Relaxed structures: P63/mmc Zr2InN(0001) on F-43m InP(110)

8 cells of Zr2InN(0001) on 3 of InP(110), with [1-100] along [001]; the film is strained by +3.4% and −5.0% in the plane and +0.6% along its normal. The learned potential PET-MAD placed the film on the substrate, for up to three pairs of terminations. DFT then relaxed up to 6 Å on each side of the interface, with the rest of the substrate held and the rest of the film rigid, and the same atoms of each slab alone.

The interface (49 In, 16 N, 33 P and 32 Zr atoms), relaxed in r2SCAN+rVV10:
130
Lattice="0 5.886 0 -12.4861 0 0 0 0 50.4" pbc="T T F"
P -10.407 4.235 7.257
P -6.245 4.235 7.257
P -2.083 4.235 7.257
In -8.327 5.468 7.918
In -4.165 5.468 7.918
In -0.003 5.468 7.918
In -10.403 2.93 9.477
In -6.24 2.93 9.477
In -2.079 2.93 9.477
P -12.484 1.466 9.577
P -8.322 1.466 9.577
P -4.16 1.466 9.577
P -10.404 4.383 11.611
P -6.242 4.383 11.611
P -2.08 4.383 11.611
In -12.484 5.865 11.671
In -8.322 5.865 11.671
In -4.16 5.865 11.671
P -8.324 1.472 13.717
P -4.162 1.472 13.717
P 0 1.472 13.717
In -10.405 2.943 13.717
In -6.243 2.943 13.717
In -2.081 2.943 13.717
In -8.324 0 15.798
In -4.162 0 15.798
In 0 0 15.798
P -10.405 4.415 15.798
P -6.243 4.415 15.798
P -2.081 4.415 15.798
P -8.324 1.472 17.879
P -4.162 1.472 17.879
P 0 1.472 17.879
In -10.405 2.943 17.879
In -6.243 2.943 17.879
In -2.081 2.943 17.879
In -8.324 0 19.96
In -4.162 0 19.96
In 0 0 19.96
P -10.405 4.415 19.96
P -6.243 4.415 19.96
P -2.081 4.415 19.96
P -8.324 1.472 22.041
P -4.162 1.472 22.041
P 0 1.472 22.041
In -10.405 2.943 22.041
In -6.243 2.943 22.041
In -2.081 2.943 22.041
P -6.239 4.408 24.134
P -2.09 4.409 24.134
In -8.324 5.834 24.068
In -0.004 5.833 24.067
In -4.165 5.863 24.075
P -10.407 4.369 24.197
P -4.166 1.567 26.034
P -8.264 1.447 26.094
P -0.069 1.443 26.094
In -10.411 2.825 26.27
In -6.248 3.029 26.293
In -2.084 3.027 26.29
In -4.159 0.537 28.268
In -8.238 0.412 28.354
In -0.097 0.406 28.354
P -6.132 3.947 28.705
P -2.214 3.936 28.705
P -10.422 3.185 28.806
Zr -4.18 4.906 30.603
Zr -10.423 5.045 30.631
Zr -5.743 2.084 30.665
Zr -2.619 2.084 30.667
Zr -11.995 2.169 30.686
Zr -8.852 2.167 30.686
Zr -7.261 5.078 30.738
Zr -1.1 5.08 30.736
N -4.181 1.081 31.947
N -10.424 1.174 31.89
N -11.982 4.092 31.927
N -8.866 4.09 31.928
N -7.292 1.134 31.987
N -1.069 1.135 31.986
N -5.739 4.043 31.994
N -2.622 4.044 31.995
Zr -11.962 0.146 33.192
Zr -8.886 0.146 33.192
Zr -5.732 0.139 33.204
Zr -2.629 0.139 33.204
Zr -10.424 3.087 33.201
Zr -7.314 3.078 33.217
Zr -4.181 3.067 33.209
Zr -1.047 3.079 33.217
In -11.984 2.022 35.679
In -8.862 2.022 35.679
In -5.741 2.022 35.679
In -2.619 2.022 35.679
In -10.423 4.965 35.679
In -7.301 4.965 35.679
In -4.18 4.965 35.679
In -1.058 4.965 35.679
Zr -11.986 0.135 38.16
Zr -8.864 0.135 38.16
Zr -5.743 0.135 38.16
Zr -2.621 0.135 38.16
Zr -10.425 3.078 38.16
Zr -7.304 3.078 38.16
Zr -4.182 3.078 38.16
Zr -1.061 3.078 38.16
N -10.426 1.112 39.438
N -7.304 1.112 39.438
N -4.183 1.112 39.438
N -1.061 1.112 39.438
N -11.986 4.055 39.438
N -8.865 4.055 39.438
N -5.743 4.055 39.438
N -2.622 4.055 39.438
Zr -11.988 2.096 40.672
Zr -8.866 2.096 40.672
Zr -5.745 2.096 40.672
Zr -2.623 2.096 40.672
Zr -10.427 5.039 40.672
Zr -7.305 5.039 40.672
Zr -4.184 5.039 40.672
Zr -1.062 5.039 40.672
In -11.991 0.162 43.188
In -8.87 0.162 43.188
In -5.748 0.162 43.188
In -2.627 0.162 43.188
In -10.431 3.105 43.188
In -7.309 3.105 43.188
In -4.187 3.105 43.188
In -1.066 3.105 43.188

The strained slab of P63/mmc Zr2InN(0001) alone (16 In, 16 N and 32 Zr atoms), relaxed in r2SCAN+rVV10:
64
Lattice="0 5.886 0 -12.4861 0 0 0 0 25.6" pbc="T T F"
Zr -11.988 2.047 6.58
Zr -8.867 2.047 6.58
Zr -5.745 2.047 6.58
Zr -2.624 2.047 6.58
Zr -10.428 4.99 6.58
Zr -7.306 4.99 6.58
Zr -4.185 4.99 6.58
Zr -1.063 4.991 6.58
N -10.428 1.097 7.831
N -7.306 1.097 7.831
N -4.185 1.097 7.831
N -1.063 1.097 7.831
N -11.989 4.04 7.831
N -8.867 4.04 7.831
N -5.745 4.04 7.831
N -2.624 4.04 7.831
Zr -11.989 0.113 9.061
Zr -8.867 0.113 9.061
Zr -5.745 0.113 9.061
Zr -2.624 0.113 9.061
Zr -10.428 3.056 9.061
Zr -7.306 3.056 9.061
Zr -4.185 3.056 9.061
Zr -1.063 3.056 9.061
In -11.988 2.01 11.542
In -8.867 2.01 11.542
In -5.745 2.01 11.542
In -2.623 2.01 11.542
In -10.427 4.953 11.542
In -7.306 4.953 11.542
In -4.184 4.953 11.542
In -1.063 4.953 11.542
Zr -11.99 0.124 14.023
Zr -8.869 0.124 14.023
Zr -5.747 0.124 14.023
Zr -2.626 0.124 14.023
Zr -10.43 3.067 14.023
Zr -7.308 3.067 14.023
Zr -4.187 3.067 14.023
Zr -1.065 3.067 14.023
N -10.43 1.101 15.301
N -7.309 1.101 15.301
N -4.187 1.101 15.301
N -1.065 1.101 15.301
N -11.991 4.044 15.301
N -8.869 4.044 15.301
N -5.748 4.044 15.301
N -2.626 4.044 15.301
Zr -11.992 2.085 16.535
Zr -8.87 2.085 16.535
Zr -5.749 2.085 16.535
Zr -2.627 2.085 16.535
Zr -10.431 5.028 16.535
Zr -7.31 5.028 16.535
Zr -4.188 5.028 16.535
Zr -1.067 5.028 16.535
In -11.996 0.151 19.051
In -8.874 0.151 19.051
In -5.753 0.151 19.051
In -2.631 0.151 19.051
In -10.435 3.094 19.051
In -7.313 3.094 19.051
In -4.192 3.094 19.051
In -1.07 3.094 19.051
